Relaxed structures from a DFT study of Nb at the coincidence interface of Mo(110) with bcc Ta(110)

They can include metastable forms and reference structures, such as a clean host or a free molecule. Learned potentials proposed many of the starting structures, and made any amorphous part.

A periodic cell (Mo54NbTa32), relaxed in r2SCAN with the first 17 atoms held:
87
Lattice="8.1857 0 0 -2.7286 7.7175 0 -0.6268 1.2572 22.9193" pbc="T T T"
Ta 3.364 1.287 19.558
Ta 6.138 2.074 19.581
Ta 0.764 3.126 19.567
Ta 3.575 4.18 19.581
Ta -1.836 4.964 19.558
Ta 0.819 6.128 19.581
Ta 3.491 6.987 19.611
Ta -2.021 7.843 19.581
Mo 5.173 5.881 21.932
Mo 1.683 8.348 21.932
Mo 3.439 3.192 22.01
Mo 6.141 3.328 22.01
Mo -0.281 5.822 22.01
Mo 2.494 5.797 21.977
Mo -1.053 8.415 22.01
Mo 4.36 8.436 21.977
Mo 0.693 3.268 22.154
Mo 0.418 0.719 1.306
Mo 3.183 0.692 1.297
Mo 5.89 0.717 1.307
Mo -0.53 3.321 1.3
Mo 2.238 3.291 1.307
Mo 4.956 3.298 1.315
Mo -1.411 5.875 1.311
Mo 1.336 5.853 1.308
Mo 4.058 5.864 1.286
Mo 1.331 2.007 3.52
Mo 4.061 2.007 3.516
Mo 6.789 2.003 3.519
Mo 0.419 4.583 3.516
Mo 3.147 4.58 3.522
Mo 5.872 4.58 3.519
Mo -0.494 7.151 3.513
Mo 2.241 7.15 3.518
Mo 4.966 7.151 3.528
Mo 2.233 3.286 5.742
Mo 4.974 3.288 5.747
Mo 1.326 5.87 5.748
Mo 4.065 5.875 5.741
Mo 0.418 0.721 5.755
Mo 3.148 0.718 5.755
Mo 5.878 0.722 5.751
Mo -0.492 3.293 5.752
Mo -1.397 5.87 5.754
Mo 1.327 2.005 7.984
Mo 4.064 1.985 7.979
Mo 6.79 2.005 7.985
Mo 0.399 4.585 7.982
Nb 3.148 4.579 7.986
Mo 5.901 4.583 7.986
Mo -0.489 7.158 7.968
Mo 2.233 7.171 7.98
Mo 4.975 7.158 7.986
Mo 0.438 0.702 10.193
Mo 3.149 0.721 10.197
Mo 5.883 0.718 10.202
Mo -0.479 3.285 10.196
Mo 2.225 3.289 10.213
Mo 4.978 3.3 10.216
Mo -1.4 5.863 10.195
Mo 1.3 5.88 10.202
Mo 4.049 5.881 10.205
Mo 5.804 4.476 12.449
Ta 6.9 1.947 12.484
Ta 1.419 1.999 12.542
Ta 4.123 2.098 12.484
Ta 0.293 4.564 12.519
Ta 3.054 4.669 12.494
Ta 4.998 7.029 12.498
Ta 2.2 7.236 12.547
Ta -0.498 7.137 12.583
Ta -1.852 5.192 14.941
Ta 3.402 1.089 14.984
Ta 6.065 2.184 15.04
Ta 0.71 3.162 15.038
Ta 3.584 3.971 15.047
Ta 0.911 5.983 14.979
Ta 3.557 6.935 15.023
Ta -2.054 8.054 14.974
Ta 7.55 1.196 17.291
Ta 2.091 2.158 17.297
Ta 4.859 3.116 17.272
Ta -0.579 4.093 17.272
Ta 2.164 5.054 17.298
Ta 4.889 6.022 17.271
Ta -0.596 6.981 17.279
Ta 2.113 7.928 17.285

A periodic cell (Mo54NbTa32), relaxed in r2SCAN with the first 17 atoms held:
87
Lattice="8.1857 0 0 -2.7286 7.7175 0 -0.6268 1.2572 22.9193" pbc="T T T"
Ta 3.364 1.287 19.558
Ta 6.138 2.074 19.581
Ta 0.764 3.126 19.567
Ta 3.575 4.18 19.581
Ta -1.836 4.964 19.558
Ta 0.819 6.128 19.581
Ta 3.491 6.987 19.611
Ta -2.021 7.843 19.581
Mo 5.173 5.881 21.932
Mo 1.683 8.348 21.932
Mo 3.439 3.192 22.01
Mo 6.141 3.328 22.01
Mo -0.281 5.822 22.01
Mo 2.494 5.797 21.977
Mo -1.053 8.415 22.01
Mo 4.36 8.436 21.977
Mo 0.693 3.268 22.154
Mo 0.418 0.719 1.308
Mo 3.184 0.691 1.297
Mo 5.89 0.718 1.308
Mo -0.531 3.321 1.3
Mo 2.237 3.291 1.307
Mo 4.954 3.299 1.315
Mo -1.41 5.874 1.311
Mo 1.336 5.853 1.306
Mo 4.058 5.865 1.286
Mo 1.332 2.004 3.515
Mo 4.056 2.01 3.516
Mo 6.786 2.004 3.517
Mo 0.42 4.581 3.521
Mo 3.145 4.581 3.524
Mo 5.868 4.583 3.519
Mo -0.49 7.148 3.513
Mo 2.243 7.15 3.523
Mo 4.968 7.15 3.523
Mo 0.424 0.717 5.749
Mo 5.87 0.711 5.741
Mo -0.487 3.304 5.741
Mo 4.961 3.298 5.748
Mo 3.149 0.717 5.755
Mo 2.238 3.296 5.752
Mo -1.396 5.869 5.753
Mo 1.331 5.865 5.753
Mo 4.056 5.865 5.75
Mo 1.349 2.006 7.981
Mo 4.034 2.005 7.979
Nb 6.786 2.007 7.985
Mo 0.421 4.587 7.984
Mo 3.144 4.58 7.987
Mo 5.87 4.603 7.986
Mo 2.237 7.147 7.984
Mo 4.979 7.134 7.983
Mo -0.484 7.153 7.968
Mo 0.443 0.699 10.2
Mo 3.149 0.72 10.197
Mo 5.878 0.707 10.212
Mo -0.473 3.293 10.205
Mo 2.232 3.297 10.202
Mo 4.969 3.305 10.217
Mo -1.4 5.862 10.195
Mo 1.304 5.876 10.195
Mo 4.044 5.872 10.196
Mo 5.802 4.477 12.45
Ta 6.9 1.946 12.491
Ta 4.121 2.099 12.483
Ta 0.294 4.561 12.51
Ta 3.054 4.667 12.488
Ta 5.001 7.028 12.505
Ta 2.204 7.236 12.539
Ta 1.419 1.995 12.55
Ta -0.495 7.135 12.583
Ta -1.85 5.191 14.941
Ta 3.402 1.088 14.984
Ta 6.064 2.183 15.043
Ta 0.708 3.162 15.038
Ta 3.584 3.971 15.044
Ta 0.912 5.982 14.975
Ta 3.558 6.936 15.023
Ta -2.054 8.053 14.977
Ta 7.55 1.195 17.292
Ta 2.091 2.157 17.298
Ta 4.859 3.116 17.272
Ta -0.579 4.093 17.271
Ta 2.165 5.054 17.297
Ta 4.89 6.021 17.272
Ta -0.595 6.98 17.279
Ta 2.113 7.928 17.284

A periodic cell (Mo54NbTa32), relaxed in r2SCAN with the first 17 atoms held:
87
Lattice="8.1857 0 0 -2.7286 7.7175 0 -0.6268 1.2572 22.9193" pbc="T T T"
Ta 3.364 1.287 19.558
Ta 6.138 2.074 19.581
Ta 0.764 3.126 19.567
Ta 3.575 4.18 19.581
Ta -1.836 4.964 19.558
Ta 0.819 6.128 19.581
Ta 3.491 6.987 19.611
Ta -2.021 7.843 19.581
Mo 5.173 5.881 21.932
Mo 1.683 8.348 21.932
Mo 3.439 3.192 22.01
Mo 6.141 3.328 22.01
Mo -0.281 5.822 22.01
Mo 2.494 5.797 21.977
Mo -1.053 8.415 22.01
Mo 4.36 8.436 21.977
Mo 0.693 3.268 22.154
Mo 0.416 0.719 1.309
Mo 3.184 0.691 1.297
Mo 5.889 0.717 1.305
Mo -0.531 3.321 1.3
Mo 2.237 3.289 1.306
Mo 4.955 3.298 1.316
Mo -1.411 5.874 1.31
Mo 1.335 5.852 1.309
Mo 4.057 5.864 1.286
Mo 1.331 2.004 3.515
Mo 4.06 2.007 3.517
Mo 6.786 2.004 3.523
Mo 0.42 4.581 3.516
Mo 3.148 4.577 3.523
Mo 5.867 4.582 3.519
Mo -0.495 7.15 3.511
Mo 2.241 7.147 3.524
Mo 4.963 7.152 3.525
Mo -0.499 3.286 5.74
Mo 2.243 3.289 5.75
Mo 1.336 5.874 5.739
Mo 0.415 0.719 5.751
Mo 3.151 0.72 5.755
Mo 5.875 0.719 5.755
Mo 4.966 3.29 5.75
Mo -1.405 5.871 5.752
Mo 4.057 5.868 5.751
Mo 1.336 1.988 7.979
Mo 4.056 2 7.98
Mo 6.781 2.001 7.987
Nb 0.417 4.582 7.983
Mo 3.167 4.575 7.986
Mo 5.856 4.584 7.986
Mo -0.496 7.172 7.967
Mo 2.242 7.155 7.983
Mo 4.967 7.153 7.983
Mo 0.436 0.699 10.197
Mo 3.147 0.721 10.196
Mo 5.881 0.714 10.197
Mo -0.487 3.275 10.206
Mo 2.233 3.292 10.205
Mo 4.97 3.3 10.216
Mo -1.408 5.863 10.198
Mo 1.308 5.883 10.211
Mo 4.043 5.871 10.196
Ta 6.897 1.945 12.482
Ta 1.417 1.994 12.549
Ta 4.121 2.093 12.479
Mo 5.798 4.477 12.453
Ta 0.288 4.559 12.517
Ta 3.05 4.662 12.498
Ta 4.995 7.028 12.5
Ta 2.197 7.229 12.536
Ta -0.501 7.133 12.587
Ta -1.851 5.193 14.943
Ta 3.403 1.087 14.984
Ta 6.067 2.186 15.04
Ta 0.712 3.163 15.038
Ta 3.587 3.97 15.048
Ta 0.913 5.982 14.975
Ta 3.557 6.935 15.02
Ta -2.057 8.054 14.976
Ta 7.55 1.196 17.291
Ta 2.092 2.157 17.297
Ta 4.86 3.115 17.273
Ta -0.578 4.093 17.272
Ta 2.165 5.055 17.298
Ta 4.89 6.022 17.272
Ta -0.596 6.981 17.279
Ta 2.113 7.928 17.283

A periodic cell (Mo54NbTa32), relaxed in r2SCAN with the first 17 atoms held:
87
Lattice="8.1857 0 0 -2.7286 7.7175 0 -0.6268 1.2572 22.9193" pbc="T T T"
Ta 3.364 1.287 19.558
Ta 6.138 2.074 19.581
Ta 0.764 3.126 19.567
Ta 3.575 4.18 19.581
Ta -1.836 4.964 19.558
Ta 0.819 6.128 19.581
Ta 3.491 6.987 19.611
Ta -2.021 7.843 19.581
Mo 5.173 5.881 21.932
Mo 1.683 8.348 21.932
Mo 3.439 3.192 22.01
Mo 6.141 3.328 22.01
Mo -0.281 5.822 22.01
Mo 2.494 5.797 21.977
Mo -1.053 8.415 22.01
Mo 4.36 8.436 21.977
Mo 0.693 3.268 22.154
Mo 0.418 0.718 1.309
Mo 3.184 0.691 1.295
Mo 5.889 0.717 1.307
Mo -0.531 3.32 1.299
Mo 2.238 3.289 1.307
Mo 4.955 3.298 1.316
Mo -1.41 5.874 1.311
Mo 1.335 5.852 1.309
Mo 4.057 5.864 1.285
Mo 1.332 2.003 3.516
Mo 4.058 2.007 3.52
Mo 6.788 2.001 3.518
Mo 0.422 4.578 3.516
Mo 3.145 4.579 3.523
Mo 5.869 4.58 3.518
Mo -0.494 7.147 3.517
Mo 2.24 7.149 3.52
Mo 4.964 7.151 3.523
Mo -0.487 3.289 5.749
Mo 4.961 3.283 5.741
Mo -1.392 5.874 5.742
Mo 4.051 5.869 5.749
Mo 0.419 0.721 5.751
Mo 3.149 0.718 5.758
Mo 5.873 0.716 5.751
Mo 2.237 3.29 5.752
Mo 1.33 5.866 5.75
Mo 1.331 2.003 7.981
Mo 4.05 1.995 7.981
Mo 6.793 1.984 7.985
Mo 0.436 4.579 7.982
Mo 3.124 4.577 7.986
Nb 5.876 4.579 7.986
Mo -0.486 7.155 7.97
Mo 2.235 7.151 7.981
Mo 4.962 7.168 7.983
Mo 0.436 0.7 10.197
Mo 3.148 0.719 10.191
Mo 5.88 0.712 10.202
Mo -0.476 3.278 10.198
Mo 2.229 3.292 10.202
Mo 4.967 3.292 10.225
Mo -1.396 5.867 10.206
Mo 1.303 5.873 10.199
Mo 4.037 5.872 10.197
Ta 6.899 1.939 12.494
Ta 1.417 1.991 12.542
Ta 4.12 2.094 12.478
Mo 5.801 4.472 12.452
Ta 0.29 4.556 12.517
Ta 3.049 4.663 12.497
Ta 4.995 7.023 12.504
Ta 2.199 7.231 12.539
Ta -0.499 7.13 12.579
Ta -1.848 5.195 14.942
Ta 3.402 1.088 14.983
Ta 6.065 2.188 15.044
Ta 0.713 3.162 15.037
Ta 3.588 3.972 15.048
Ta 0.915 5.981 14.975
Ta 3.557 6.938 15.022
Ta -2.055 8.056 14.973
Ta 7.551 1.197 17.291
Ta 2.092 2.158 17.297
Ta 4.86 3.117 17.274
Ta -0.577 4.094 17.272
Ta 2.165 5.056 17.298
Ta 4.891 6.023 17.272
Ta -0.595 6.982 17.278
Ta 2.114 7.929 17.284

A periodic cell (Mo54NbTa32), relaxed in r2SCAN with the first 17 atoms held:
87
Lattice="8.1857 0 0 -2.7286 7.7175 0 -0.6268 1.2572 22.9193" pbc="T T T"
Ta 3.364 1.287 19.558
Ta 6.138 2.074 19.581
Ta 0.764 3.126 19.567
Ta 3.575 4.18 19.581
Ta -1.836 4.964 19.558
Ta 0.819 6.128 19.581
Ta 3.491 6.987 19.611
Ta -2.021 7.843 19.581
Mo 5.173 5.881 21.932
Mo 1.683 8.348 21.932
Mo 3.439 3.192 22.01
Mo 6.141 3.328 22.01
Mo -0.281 5.822 22.01
Mo 2.494 5.797 21.977
Mo -1.053 8.415 22.01
Mo 4.36 8.436 21.977
Mo 0.693 3.268 22.154
Mo 0.417 0.718 1.309
Mo 3.183 0.692 1.297
Mo 5.889 0.718 1.307
Mo -0.531 3.321 1.3
Mo 2.237 3.29 1.305
Mo 4.954 3.299 1.316
Mo -1.41 5.874 1.31
Mo 1.337 5.852 1.309
Mo 4.058 5.865 1.286
Mo 1.329 2.004 3.52
Mo 4.056 2.009 3.517
Mo 6.784 2.005 3.518
Mo 0.423 4.579 3.517
Mo 3.148 4.579 3.527
Mo 5.871 4.58 3.519
Mo -0.49 7.147 3.512
Mo 2.24 7.15 3.518
Mo 4.966 7.151 3.523
Mo 0.424 0.729 5.74
Mo 5.869 0.723 5.749
Mo 4.965 3.291 5.75
Mo 4.052 5.857 5.74
Mo 3.149 0.721 5.755
Mo -0.491 3.295 5.751
Mo 2.238 3.293 5.756
Mo -1.392 5.862 5.751
Mo 1.33 5.862 5.75
Mo 1.331 2.01 7.983
Mo 4.051 2.003 7.98
Mo 6.777 2.024 7.985
Mo 0.42 4.579 7.982
Mo 3.143 4.571 7.989
Mo 5.886 4.562 7.986
Mo -0.468 7.152 7.968
Mo 2.218 7.151 7.979
Nb 4.97 7.151 7.984
Mo 0.443 0.708 10.209
Mo 3.149 0.719 10.196
Mo 5.878 0.716 10.204
Mo -0.48 3.284 10.196
Mo 2.23 3.295 10.197
Mo 4.972 3.298 10.216
Mo -1.397 5.856 10.197
Mo 1.302 5.873 10.199
Mo 4.037 5.862 10.206
Ta 6.896 1.942 12.496
Ta 1.414 1.991 12.539
Ta 4.118 2.096 12.479
Mo 5.805 4.472 12.453
Ta 0.293 4.558 12.512
Ta 3.053 4.664 12.486
Ta 4.999 7.023 12.503
Ta 2.2 7.234 12.545
Ta -0.497 7.131 12.588
Ta -1.849 5.192 14.943
Ta 3.401 1.089 14.984
Ta 6.063 2.186 15.045
Ta 0.71 3.162 15.035
Ta 3.587 3.975 15.043
Ta 0.914 5.981 14.977
Ta 3.558 6.938 15.023
Ta -2.055 8.055 14.974
Ta 7.551 1.196 17.291
Ta 2.092 2.158 17.296
Ta 4.858 3.117 17.273
Ta -0.578 4.093 17.272
Ta 2.165 5.055 17.297
Ta 4.889 6.023 17.272
Ta -0.596 6.981 17.279
Ta 2.113 7.929 17.284

A periodic cell (Mo54NbTa32), relaxed in r2SCAN with the first 17 atoms held:
87
Lattice="8.1857 0 0 -2.7286 7.7175 0 -0.6268 1.2572 22.9193" pbc="T T T"
Ta 3.364 1.287 19.558
Ta 6.138 2.074 19.581
Ta 0.764 3.126 19.567
Ta 3.575 4.18 19.581
Ta -1.836 4.964 19.558
Ta 0.819 6.128 19.581
Ta 3.491 6.987 19.611
Ta -2.021 7.843 19.581
Mo 5.173 5.881 21.932
Mo 1.683 8.348 21.932
Mo 3.439 3.192 22.01
Mo 6.141 3.328 22.01
Mo -0.281 5.822 22.01
Mo 2.494 5.797 21.977
Mo -1.053 8.415 22.01
Mo 4.36 8.436 21.977
Mo 0.693 3.268 22.154
Mo 0.418 0.719 1.309
Mo 3.184 0.692 1.297
Mo 5.89 0.717 1.307
Mo -0.532 3.322 1.3
Mo 2.237 3.291 1.306
Mo 4.954 3.298 1.316
Mo -1.41 5.874 1.308
Mo 1.336 5.853 1.309
Mo 4.058 5.864 1.286
Mo 1.328 2.007 3.515
Mo 4.059 2.009 3.515
Mo 6.788 2.003 3.518
Mo 0.418 4.583 3.517
Mo 3.145 4.58 3.523
Mo 5.869 4.581 3.524
Mo 2.244 7.147 3.518
Mo -0.491 7.15 3.516
Mo 4.969 7.15 3.525
Mo 3.143 0.71 5.743
Mo 5.882 0.715 5.749
Mo 4.972 3.301 5.739
Mo 1.329 5.864 5.75
Mo 0.418 0.719 5.752
Mo -0.492 3.297 5.751
Mo 2.232 3.299 5.75
Mo -1.398 5.867 5.757
Mo 4.06 5.868 5.75
Mo 1.31 2.01 7.981
Nb 4.055 2.004 7.979
Mo 6.807 2.007 7.985
Mo 0.416 4.586 7.983
Mo 3.141 4.598 7.986
Mo 5.883 4.59 7.988
Mo 2.248 7.134 7.98
Mo -0.489 7.152 7.97
Mo 4.975 7.151 7.984
Mo 0.438 0.703 10.197
Mo 3.143 0.713 10.207
Mo 5.888 0.714 10.204
Mo -0.477 3.288 10.196
Mo 2.227 3.301 10.204
Mo 4.978 3.309 10.224
Mo -1.401 5.861 10.19
Mo 1.306 5.876 10.199
Mo 4.046 5.875 10.196
Mo 5.807 4.482 12.444
Ta 6.902 1.949 12.492
Ta 1.42 2.001 12.55
Ta 4.124 2.101 12.484
Ta 0.295 4.566 12.512
Ta 3.055 4.671 12.495
Ta 5.002 7.032 12.499
Ta 2.206 7.238 12.546
Ta -0.493 7.141 12.577
Ta -1.851 5.191 14.941
Ta 3.402 1.089 14.984
Ta 6.064 2.184 15.043
Ta 0.71 3.164 15.039
Ta 3.585 3.971 15.046
Ta 0.912 5.984 14.976
Ta 3.559 6.936 15.024
Ta -2.053 8.055 14.975
Ta 7.55 1.196 17.291
Ta 2.091 2.157 17.298
Ta 4.859 3.116 17.273
Ta -0.579 4.093 17.271
Ta 2.164 5.054 17.297
Ta 4.889 6.021 17.271
Ta -0.597 6.98 17.278
Ta 2.112 7.928 17.285

A periodic cell (Mo54NbTa32), relaxed in r2SCAN with the first 17 atoms held:
87
Lattice="8.1857 0 0 -2.7286 7.7175 0 -0.6268 1.2572 22.9193" pbc="T T T"
Ta 3.364 1.287 19.558
Ta 6.138 2.074 19.581
Ta 0.764 3.126 19.567
Ta 3.575 4.18 19.581
Ta -1.836 4.964 19.558
Ta 0.819 6.128 19.581
Ta 3.491 6.987 19.611
Ta -2.021 7.843 19.581
Mo 5.173 5.881 21.932
Mo 1.683 8.348 21.932
Mo 3.439 3.192 22.01
Mo 6.141 3.328 22.01
Mo -0.281 5.822 22.01
Mo 2.494 5.797 21.977
Mo -1.053 8.415 22.01
Mo 4.36 8.436 21.977
Mo 0.693 3.268 22.154
Mo 0.417 0.719 1.309
Mo 3.184 0.691 1.296
Mo 5.89 0.717 1.308
Mo -0.532 3.321 1.299
Mo 2.237 3.289 1.307
Mo 4.954 3.298 1.316
Mo -1.411 5.875 1.311
Mo 1.336 5.851 1.309
Mo 4.058 5.864 1.284
Mo 1.329 2.004 3.515
Mo 4.059 2.006 3.516
Mo 6.784 2.004 3.518
Mo 0.418 4.581 3.516
Mo 3.146 4.577 3.527
Mo 5.867 4.581 3.52
Mo -0.491 7.147 3.512
Mo 2.244 7.146 3.52
Mo 4.966 7.151 3.528
Mo 0.411 0.71 5.741
Mo -0.499 3.297 5.749
Mo 2.243 3.3 5.741
Mo 1.332 5.865 5.75
Mo 3.155 0.713 5.753
Mo 5.875 0.715 5.751
Mo 4.966 3.292 5.75
Mo -1.401 5.864 5.753
Mo 4.057 5.864 5.754
Nb 1.328 2.005 7.981
Mo 4.075 1.999 7.979
Mo 6.764 2.006 7.985
Mo 0.409 4.599 7.98
Mo 3.15 4.579 7.989
Mo 5.874 4.583 7.987
Mo -0.48 7.134 7.968
Mo 2.242 7.147 7.981
Mo 4.967 7.145 7.986
Mo 0.431 0.69 10.209
Mo 3.152 0.715 10.2
Mo 5.881 0.712 10.202
Mo -0.486 3.285 10.199
Mo 2.234 3.302 10.213
Mo 4.972 3.299 10.216
Mo -1.403 5.856 10.195
Mo 1.303 5.873 10.2
Mo 4.043 5.868 10.191
Mo 5.8 4.475 12.449
Ta 6.897 1.942 12.496
Ta 1.418 1.994 12.548
Ta 4.122 2.092 12.484
Ta 0.287 4.559 12.518
Ta 3.05 4.66 12.486
Ta 5 7.026 12.496
Ta 2.203 7.23 12.539
Ta -0.495 7.133 12.588
Ta -1.849 5.196 14.943
Ta 3.403 1.09 14.985
Ta 6.065 2.191 15.045
Ta 0.713 3.163 15.039
Ta 3.586 3.974 15.044
Ta 0.916 5.983 14.977
Ta 3.559 6.941 15.019
Ta -2.054 8.056 14.974
Ta 7.552 1.197 17.291
Ta 2.093 2.159 17.298
Ta 4.859 3.118 17.273
Ta -0.577 4.095 17.272
Ta 2.166 5.056 17.297
Ta 4.891 6.024 17.271
Ta -0.595 6.982 17.279
Ta 2.115 7.929 17.284

A periodic cell (Mo54NbTa32), relaxed in r2SCAN with the first 17 atoms held:
87
Lattice="8.1857 0 0 -2.7286 7.7175 0 -0.6268 1.2572 22.9193" pbc="T T T"
Ta 3.364 1.287 19.558
Ta 6.138 2.074 19.581
Ta 0.764 3.126 19.567
Ta 3.575 4.18 19.581
Ta -1.836 4.964 19.558
Ta 0.819 6.128 19.581
Ta 3.491 6.987 19.611
Ta -2.021 7.843 19.581
Mo 5.173 5.881 21.932
Mo 1.683 8.348 21.932
Mo 3.439 3.192 22.01
Mo 6.141 3.328 22.01
Mo -0.281 5.822 22.01
Mo 2.494 5.797 21.977
Mo -1.053 8.415 22.01
Mo 4.36 8.436 21.977
Mo 0.693 3.268 22.154
Mo 0.42 0.723 1.308
Mo 3.186 0.696 1.296
Mo 5.892 0.722 1.307
Mo -0.529 3.326 1.299
Mo 2.239 3.294 1.307
Mo 4.957 3.303 1.315
Mo -1.408 5.879 1.311
Mo 1.339 5.856 1.308
Mo 4.06 5.869 1.285
Mo 1.333 2.012 3.514
Mo 4.061 2.016 3.516
Mo 6.789 2.011 3.518
Mo 0.424 4.588 3.517
Mo 3.15 4.586 3.523
Mo 5.873 4.588 3.52
Mo -0.489 7.156 3.512
Mo 2.245 7.155 3.517
Mo 4.969 7.158 3.524
Mo -0.487 3.305 5.749
Mo 4.972 3.303 5.749
Mo 1.335 5.876 5.749
Mo 4.062 5.877 5.749
Mo 0.423 0.731 5.751
Mo 3.154 0.73 5.751
Mo 5.88 0.73 5.751
Mo 2.244 3.304 5.752
Mo -1.394 5.877 5.751
Mo 1.337 2.019 7.972
Mo 4.061 2.017 7.97
Mo 6.792 2.019 7.974
Mo 0.425 4.594 7.971
Mo 3.153 4.592 7.976
Mo 5.885 4.596 7.977
Mo -0.483 7.165 7.962
Mo 2.244 7.166 7.971
Mo 4.975 7.166 7.972
Mo 0.447 0.721 10.178
Mo 3.158 0.739 10.181
Mo 5.886 0.737 10.18
Mo -0.467 3.302 10.182
Mo 2.244 3.311 10.18
Mo 4.979 3.316 10.197
Mo -1.39 5.882 10.171
Mo 1.314 5.894 10.18
Mo 4.05 5.893 10.181
Ta 1.434 2.013 12.536
Ta 6.919 1.954 12.475
Ta 4.128 2.112 12.479
Nb 5.813 4.503 12.473
Ta 0.343 4.583 12.485
Ta 3.044 4.691 12.482
Ta 4.996 7.091 12.468
Ta 2.208 7.259 12.535
Ta -0.483 7.158 12.564
Ta 3.397 1.079 14.983
Ta 6.051 2.145 15.041
Ta 0.668 3.157 15.023
Ta 3.567 3.942 15.045
Ta -1.845 5.186 15.017
Ta 0.911 5.979 14.968
Ta 3.573 6.883 15.006
Ta -2.052 8.046 14.967
Ta 7.55 1.184 17.286
Ta 2.086 2.151 17.295
Ta 4.854 3.105 17.282
Ta -0.582 4.082 17.281
Ta 2.159 5.049 17.292
Ta 4.884 6.012 17.282
Ta -0.599 6.974 17.28
Ta 2.113 7.917 17.282

A periodic cell (Mo54NbTa32), relaxed in r2SCAN with the first 17 atoms held:
87
Lattice="8.1857 0 0 -2.7286 7.7175 0 -0.6268 1.2572 22.9193" pbc="T T T"
Ta 3.364 1.287 19.558
Ta 6.138 2.074 19.581
Ta 0.764 3.126 19.567
Ta 3.575 4.18 19.581
Ta -1.836 4.964 19.558
Ta 0.819 6.128 19.581
Ta 3.491 6.987 19.611
Ta -2.021 7.843 19.581
Mo 5.173 5.881 21.932
Mo 1.683 8.348 21.932
Mo 3.439 3.192 22.01
Mo 6.141 3.328 22.01
Mo -0.281 5.822 22.01
Mo 2.494 5.797 21.977
Mo -1.053 8.415 22.01
Mo 4.36 8.436 21.977
Mo 0.693 3.268 22.154
Mo 0.417 0.72 1.309
Mo 3.183 0.692 1.296
Mo 5.889 0.718 1.308
Mo -0.531 3.322 1.297
Mo 2.237 3.291 1.307
Mo 4.955 3.298 1.316
Mo -1.409 5.875 1.311
Mo 1.336 5.853 1.309
Mo 4.058 5.865 1.285
Mo 1.327 2.008 3.516
Mo 4.056 2.01 3.516
Mo 6.785 2.004 3.522
Mo 0.421 4.583 3.521
Mo 3.149 4.579 3.523
Mo 5.872 4.581 3.52
Mo 2.242 7.149 3.518
Mo -0.494 7.152 3.512
Mo 4.968 7.15 3.524
Mo 5.881 0.729 5.74
Mo 4.969 3.295 5.749
Mo 1.325 5.857 5.739
Mo 4.064 5.863 5.748
Mo 0.418 0.724 5.751
Mo 3.143 0.725 5.753
Mo -0.492 3.296 5.754
Mo 2.236 3.293 5.751
Mo -1.398 5.866 5.753
Mo 1.327 2.011 7.981
Mo 4.047 2.022 7.978
Mo 6.79 2.013 7.987
Mo 0.415 4.579 7.984
Mo 3.156 4.56 7.985
Mo 5.882 4.582 7.986
Mo -0.506 7.157 7.968
Nb 2.24 7.153 7.982
Mo 4.992 7.153 7.981
Mo 0.439 0.704 10.198
Mo 3.145 0.725 10.2
Mo 5.889 0.724 10.211
Mo -0.479 3.286 10.191
Mo 2.231 3.296 10.203
Mo 4.974 3.304 10.214
Mo -1.402 5.861 10.193
Mo 1.299 5.869 10.21
Mo 4.049 5.87 10.197
Mo 5.807 4.479 12.445
Ta 6.898 1.948 12.482
Ta 1.417 2 12.546
Ta 4.119 2.1 12.484
Ta 0.296 4.565 12.51
Ta 3.057 4.669 12.497
Ta 5 7.029 12.505
Ta 2.202 7.238 12.547
Ta -0.497 7.139 12.587
Ta -1.852 5.189 14.941
Ta 3.402 1.088 14.985
Ta 6.066 2.179 15.039
Ta 0.709 3.162 15.037
Ta 3.585 3.969 15.047
Ta 0.909 5.982 14.976
Ta 3.556 6.932 15.025
Ta -2.054 8.052 14.976
Ta 7.549 1.194 17.291
Ta 2.091 2.157 17.297
Ta 4.859 3.114 17.271
Ta -0.579 4.092 17.271
Ta 2.163 5.054 17.298
Ta 4.889 6.02 17.272
Ta -0.596 6.98 17.28
Ta 2.113 7.928 17.285
